Relaxed structures from a DFT study of the bcc W(110) / 3 atomic planes of Ta-terminated rock-salt TaN(111) / fcc Cu(111) junction

They can include metastable forms and reference structures, such as a clean host or a free molecule. Learned potentials proposed many of the starting structures, and made any amorphous part.

The stack (Cu58N9Ta18W50), relaxed in r2SCAN under constraints:
135
Lattice="5.1662 0 0 -2.5831 13.4222 0 0 0 38" pbc="T T F"
W 3.745 0.671 6.5
W 0.904 2.013 6.5
W 3.229 3.356 6.5
W 0.387 4.698 6.5
W 2.712 6.04 6.5
W -0.129 7.382 6.5
W 2.196 8.724 6.5
W -0.646 10.067 6.5
W 1.679 11.409 6.5
W -1.162 12.751 6.5
W 0 0 8.763
W 2.325 1.342 8.763
W -0.517 2.684 8.763
W 1.808 4.027 8.763
W -1.033 5.369 8.763
W 1.292 6.711 8.763
W -1.55 8.053 8.763
W 0.775 9.396 8.763
W -2.066 10.738 8.763
W 0.258 12.08 8.763
W 3.743 0.677 11.023
W 0.898 2.021 11.023
W 3.22 3.362 11.032
W 0.38 4.702 11.039
W 2.708 6.041 11.039
W -0.128 7.379 11.039
W 2.2 8.719 11.034
W -0.64 10.06 11.027
W 1.683 11.405 11.023
W -1.162 12.751 11.023
W 0.001 0.002 13.255
W 2.313 1.345 13.269
W 4.63 2.696 13.284
W 1.789 4.035 13.297
W 4.12 5.37 13.312
W 1.29 6.704 13.313
W -1.539 8.042 13.298
W 0.792 9.384 13.284
W -2.05 10.732 13.273
W 0.268 12.079 13.259
W 3.708 0.684 15.519
W 0.816 2.02 15.519
W -0.561 10.067 15.525
W 1.748 11.406 15.514
W -1.139 12.755 15.537
W 3.124 3.348 15.557
W 0.308 4.683 15.598
W 2.686 6.032 15.601
W -0.098 7.388 15.59
W 2.27 8.731 15.558
Ta 1.457 0.829 17.928
Ta 4.138 2.319 17.935
Ta 1.537 3.84 17.942
Ta 4.013 5.289 17.937
Ta 1.317 6.735 17.922
Ta -1.378 8.188 17.901
Ta 1.139 9.685 17.876
Ta -1.416 11.203 17.894
Ta 1.301 12.736 17.907
N 2.931 9.735 19.182
N 0.382 11.254 19.166
N 3.189 0.851 19.298
N 0.565 2.277 19.322
N 3.156 3.816 19.335
N 0.584 5.264 19.345
N 3.03 6.705 19.342
N 0.388 8.257 19.256
N -2.145 12.822 19.255
Ta -0.511 9.823 20.544
Ta 2.126 11.277 20.527
Ta -0.405 12.775 20.522
Ta 2.266 2.299 20.59
Ta -0.299 3.768 20.594
Ta -0.351 6.762 20.594
Ta 2.153 8.284 20.578
Ta 4.813 0.806 20.817
Ta 2.275 5.252 20.847
Cu 2.395 0.772 22.727
Cu 3.68 7.491 22.744
Cu 2.854 9.817 22.665
Cu 0.798 11.78 22.713
Cu -1.772 12.228 22.698
Cu 0.903 2.894 22.758
Cu 3.496 3.057 22.754
Cu -0.355 5.187 22.77
Cu 1.286 6.971 22.758
Cu 0.471 9.229 22.771
Cu 0.967 1.452 24.737
Cu 2.204 3.725 24.748
Cu 3.452 5.951 24.711
Cu 2.264 8.239 24.715
Cu 3.57 1.518 24.753
Cu -0.357 3.714 24.793
Cu 0.893 5.907 24.845
Cu -0.311 8.158 24.807
Cu -1.458 10.493 24.768
Cu 1.103 10.456 24.786
Cu -0.325 12.708 24.765
Cu 2.216 12.699 24.752
Cu 0.969 0.005 26.795
Cu 3.557 0.017 26.796
Cu -0.318 2.23 26.799
Cu 2.257 2.241 26.791
Cu 0.957 4.465 26.824
Cu 3.528 4.485 26.788
Cu -0.365 6.71 26.817
Cu 2.239 6.732 26.783
Cu -1.619 8.966 26.79
Cu 0.972 8.96 26.8
Cu -0.273 11.205 26.811
Cu 2.307 11.201 26.806
Cu 2.261 0.762 28.825
Cu 4.844 0.762 28.825
Cu 0.969 2.999 28.825
Cu 3.552 2.999 28.825
Cu -0.323 5.236 28.825
Cu 2.261 5.236 28.825
Cu 0.969 7.473 28.825
Cu 3.552 7.473 28.825
Cu -0.323 9.71 28.825
Cu 2.261 9.71 28.825
Cu -1.614 11.947 28.825
Cu 0.969 11.947 28.825
Cu 0.969 1.507 30.858
Cu 3.552 1.507 30.858
Cu -0.323 3.744 30.858
Cu 2.261 3.744 30.858
Cu 0.969 5.981 30.858
Cu 3.552 5.981 30.858
Cu -0.323 8.218 30.858
Cu 2.261 8.218 30.858
Cu -1.614 10.455 30.858
Cu 0.969 10.455 30.858
Cu -0.323 12.692 30.858
Cu 2.261 12.692 30.858

One of the parted halves (W50), relaxed in r2SCAN with the first 20 atoms held:
50
Lattice="5.1662 0 0 -2.5831 13.4222 0 0 0 38" pbc="T T F"
W 3.745 0.671 6.5
W 0.904 2.013 6.5
W 3.229 3.356 6.5
W 0.387 4.698 6.5
W 2.712 6.04 6.5
W -0.129 7.382 6.5
W 2.196 8.724 6.5
W -0.646 10.067 6.5
W 1.679 11.409 6.5
W -1.162 12.751 6.5
W 0 0 8.763
W 2.325 1.342 8.763
W -0.517 2.684 8.763
W 1.808 4.027 8.763
W -1.033 5.369 8.763
W 1.292 6.711 8.763
W -1.55 8.053 8.763
W 0.775 9.396 8.763
W -2.066 10.738 8.763
W 0.258 12.08 8.763
W 3.745 0.671 11.026
W 0.904 2.013 11.027
W 3.229 3.356 11.027
W 0.387 4.697 11.026
W 2.712 6.04 11.027
W -0.129 7.382 11.026
W 2.196 8.724 11.026
W -0.646 10.066 11.026
W 1.679 11.409 11.026
W -1.162 12.751 11.026
W 0 0 13.291
W 2.325 1.342 13.291
W -0.517 2.684 13.291
W 1.808 4.026 13.291
W -1.033 5.369 13.291
W 1.292 6.711 13.291
W -1.55 8.053 13.291
W 0.775 9.395 13.291
W -2.066 10.737 13.291
W 0.258 12.08 13.291
W 3.746 0.67 15.484
W 0.904 2.014 15.484
W 3.229 3.354 15.484
W 0.387 4.698 15.484
W 2.713 6.039 15.484
W -0.129 7.383 15.484
W 2.196 8.723 15.484
W -0.646 10.066 15.483
W 1.679 11.408 15.484
W -1.163 12.751 15.484

One of the parted halves (Cu60N9Ta18), relaxed in r2SCAN with the first 24 atoms held:
87
Lattice="5.1662 0 0 -2.5831 13.4222 0 0 0 38" pbc="T T F"
Cu 2.232 0.204 28.974
Cu 4.815 0.204 28.974
Cu 0.941 2.441 28.974
Cu 3.524 2.441 28.974
Cu -0.351 4.678 28.974
Cu 2.232 4.678 28.974
Cu 0.941 6.915 28.974
Cu 3.524 6.915 28.974
Cu -0.351 9.152 28.974
Cu 2.232 9.152 28.974
Cu -1.642 11.389 28.974
Cu 0.941 11.389 28.974
Cu 0.941 0.949 31.007
Cu 3.524 0.949 31.007
Cu -0.351 3.186 31.007
Cu 2.232 3.186 31.007
Cu 0.941 5.423 31.007
Cu 3.524 5.423 31.007
Cu -0.351 7.66 31.007
Cu 2.232 7.66 31.007
Cu -1.642 9.897 31.007
Cu 0.941 9.897 31.007
Cu -0.351 12.134 31.007
Cu 2.232 12.134 31.007
Ta 0.482 0.2 18
Ta 3.062 1.695 18
Ta 0.481 3.18 18.001
Ta 3.066 4.673 18
Ta 0.481 6.169 18.003
Ta 3.064 7.654 18.002
Ta 0.482 9.149 18.001
Ta 3.062 10.644 18.002
Ta 0.48 12.129 18.001
N 2.205 0.202 19.263
N 4.792 1.695 19.332
N 2.209 3.183 19.332
N -0.378 4.674 19.264
N 2.209 6.168 19.333
N -0.375 7.656 19.333
N 2.205 9.149 19.263
N -0.375 10.642 19.332
N 2.208 12.131 19.332
Ta 3.886 0.203 20.602
Ta 1.375 1.651 20.616
Ta 3.958 3.228 20.617
Ta 1.304 4.676 20.604
Ta 3.959 6.124 20.617
Ta 1.374 7.7 20.616
Ta -1.281 9.149 20.602
Ta 1.374 10.598 20.615
Ta -1.209 12.177 20.614
Cu 2.226 0.2 22.811
Cu -0.357 4.675 22.812
Cu 2.225 9.149 22.811
Cu 4.998 0.194 22.873
Cu 3.425 2.274 22.887
Cu 0.854 2.609 22.885
Cu 2.415 4.669 22.874
Cu 0.842 6.749 22.887
Cu 3.436 7.083 22.885
Cu -0.169 9.142 22.873
Cu -1.741 11.223 22.885
Cu 0.854 11.557 22.885
Cu 3.542 0.882 24.915
Cu 0.976 0.989 24.912
Cu -0.412 3.19 24.916
Cu 2.232 3.18 24.919
Cu 0.958 5.357 24.916
Cu 3.56 5.464 24.912
Cu -0.351 7.654 24.919
Cu 2.171 7.664 24.916
Cu -1.625 9.831 24.914
Cu 0.976 9.938 24.912
Cu -0.413 12.138 24.916
Cu 2.233 12.128 24.918
Cu 4.814 1.69 26.941
Cu 2.231 6.164 26.942
Cu -0.353 10.638 26.941
Cu 2.245 1.69 26.951
Cu 0.933 3.913 26.952
Cu 3.516 3.939 26.951
Cu -0.338 6.164 26.951
Cu 0.933 8.414 26.951
Cu 3.516 8.387 26.952
Cu 2.245 10.638 26.95
Cu -1.65 12.887 26.951
Cu 0.933 12.861 26.951

One of the parted halves (N9Ta18W50), relaxed in r2SCAN with the first 20 atoms held:
77
Lattice="5.1662 0 0 -2.5831 13.4222 0 0 0 38" pbc="T T F"
W 3.745 0.671 6.5
W 0.904 2.013 6.5
W 3.229 3.356 6.5
W 0.387 4.698 6.5
W 2.712 6.04 6.5
W -0.129 7.382 6.5
W 2.196 8.724 6.5
W -0.646 10.067 6.5
W 1.679 11.409 6.5
W -1.162 12.751 6.5
W 0 0 8.763
W 2.325 1.342 8.763
W -0.517 2.684 8.763
W 1.808 4.027 8.763
W -1.033 5.369 8.763
W 1.292 6.711 8.763
W -1.55 8.053 8.763
W 0.775 9.396 8.763
W -2.066 10.738 8.763
W 0.258 12.08 8.763
W 3.75 0.668 11.036
W 0.911 2.009 11.031
W 3.235 3.351 11.026
W 0.391 4.696 11.025
W 2.713 6.043 11.024
W -0.133 7.388 11.023
W 2.187 8.73 11.027
W -0.654 10.071 11.035
W 1.674 11.412 11.036
W -1.163 12.751 11.037
W 2.343 1.334 13.289
W -0.497 2.68 13.282
W 1.825 4.025 13.27
W -1.026 5.368 13.259
W 1.288 6.711 13.265
W 3.6 8.06 13.276
W 0.755 9.405 13.285
W 3.084 10.741 13.3
W 0.253 12.076 13.307
W -2.575 13.414 13.299
W 0.993 2.013 15.542
W 3.318 3.354 15.538
W 0.45 4.696 15.544
W 2.712 6.048 15.537
W -0.2 7.394 15.508
W 2.09 8.722 15.537
W 3.808 0.679 15.566
W -0.739 10.053 15.577
W 1.634 11.401 15.59
W -1.149 12.756 15.584
Ta 0.134 0.115 17.895
Ta 2.647 1.6 17.894
Ta 0.06 3.119 17.908
Ta 2.723 4.65 17.935
Ta 0.299 6.174 17.92
Ta 3.014 7.687 17.923
Ta 0.445 9.181 17.924
Ta 2.944 10.644 17.919
Ta 0.242 12.081 17.906
N 1.887 0.136 19.249
N 4.43 1.639 19.206
N 1.849 3.162 19.186
N -0.671 4.711 19.199
N 1.991 6.232 19.26
N -0.544 7.7 19.307
N 2.046 9.147 19.324
N -0.574 10.6 19.316
N 1.949 12.07 19.29
Ta 1.018 1.691 20.525
Ta 3.599 3.192 20.508
Ta 1.042 4.69 20.529
Ta 3.626 0.18 20.57
Ta 3.664 6.183 20.585
Ta 1.11 7.665 20.642
Ta -1.502 12.102 20.627
Ta -1.462 9.138 20.678
Ta 1.108 10.615 20.671

One of the parted halves (Cu60), relaxed in r2SCAN with the first 24 atoms held:
60
Lattice="5.1662 0 0 -2.5831 13.4222 0 0 0 38" pbc="T T F"
Cu 2.232 0.204 28.974
Cu 4.815 0.204 28.974
Cu 0.941 2.441 28.974
Cu 3.524 2.441 28.974
Cu -0.351 4.678 28.974
Cu 2.232 4.678 28.974
Cu 0.941 6.915 28.974
Cu 3.524 6.915 28.974
Cu -0.351 9.152 28.974
Cu 2.232 9.152 28.974
Cu -1.642 11.389 28.974
Cu 0.941 11.389 28.974
Cu 0.941 0.949 31.007
Cu 3.524 0.949 31.007
Cu -0.351 3.186 31.007
Cu 2.232 3.186 31.007
Cu 0.941 5.423 31.007
Cu 3.524 5.423 31.007
Cu -0.351 7.66 31.007
Cu 2.232 7.66 31.007
Cu -1.642 9.897 31.007
Cu 0.941 9.897 31.007
Cu -0.351 12.134 31.007
Cu 2.232 12.134 31.007
Cu 2.23 0.213 22.905
Cu 4.812 0.213 22.906
Cu 0.937 2.45 22.907
Cu 3.521 2.449 22.905
Cu -0.355 4.686 22.906
Cu 2.23 4.686 22.907
Cu 0.938 6.924 22.908
Cu 3.519 6.923 22.908
Cu -0.354 9.16 22.91
Cu 2.231 9.16 22.909
Cu -1.646 11.396 22.907
Cu 0.94 11.397 22.908
Cu 0.938 0.951 24.914
Cu 3.523 0.952 24.914
Cu -0.355 3.189 24.914
Cu 2.229 3.186 24.915
Cu 0.936 5.424 24.915
Cu 3.52 5.424 24.915
Cu -0.356 7.661 24.916
Cu 2.229 7.662 24.916
Cu -1.644 9.9 24.917
Cu 0.939 9.898 24.917
Cu -0.351 12.137 24.915
Cu 2.23 12.137 24.915
Cu 2.231 1.695 26.946
Cu 4.814 1.697 26.946
Cu 0.938 3.934 26.945
Cu 3.521 3.933 26.946
Cu -0.355 6.17 26.946
Cu 2.229 6.17 26.945
Cu 0.937 8.406 26.946
Cu 3.521 8.407 26.947
Cu -0.352 10.645 26.946
Cu 2.229 10.644 26.947
Cu -1.644 12.881 26.945
Cu 0.94 12.883 26.946
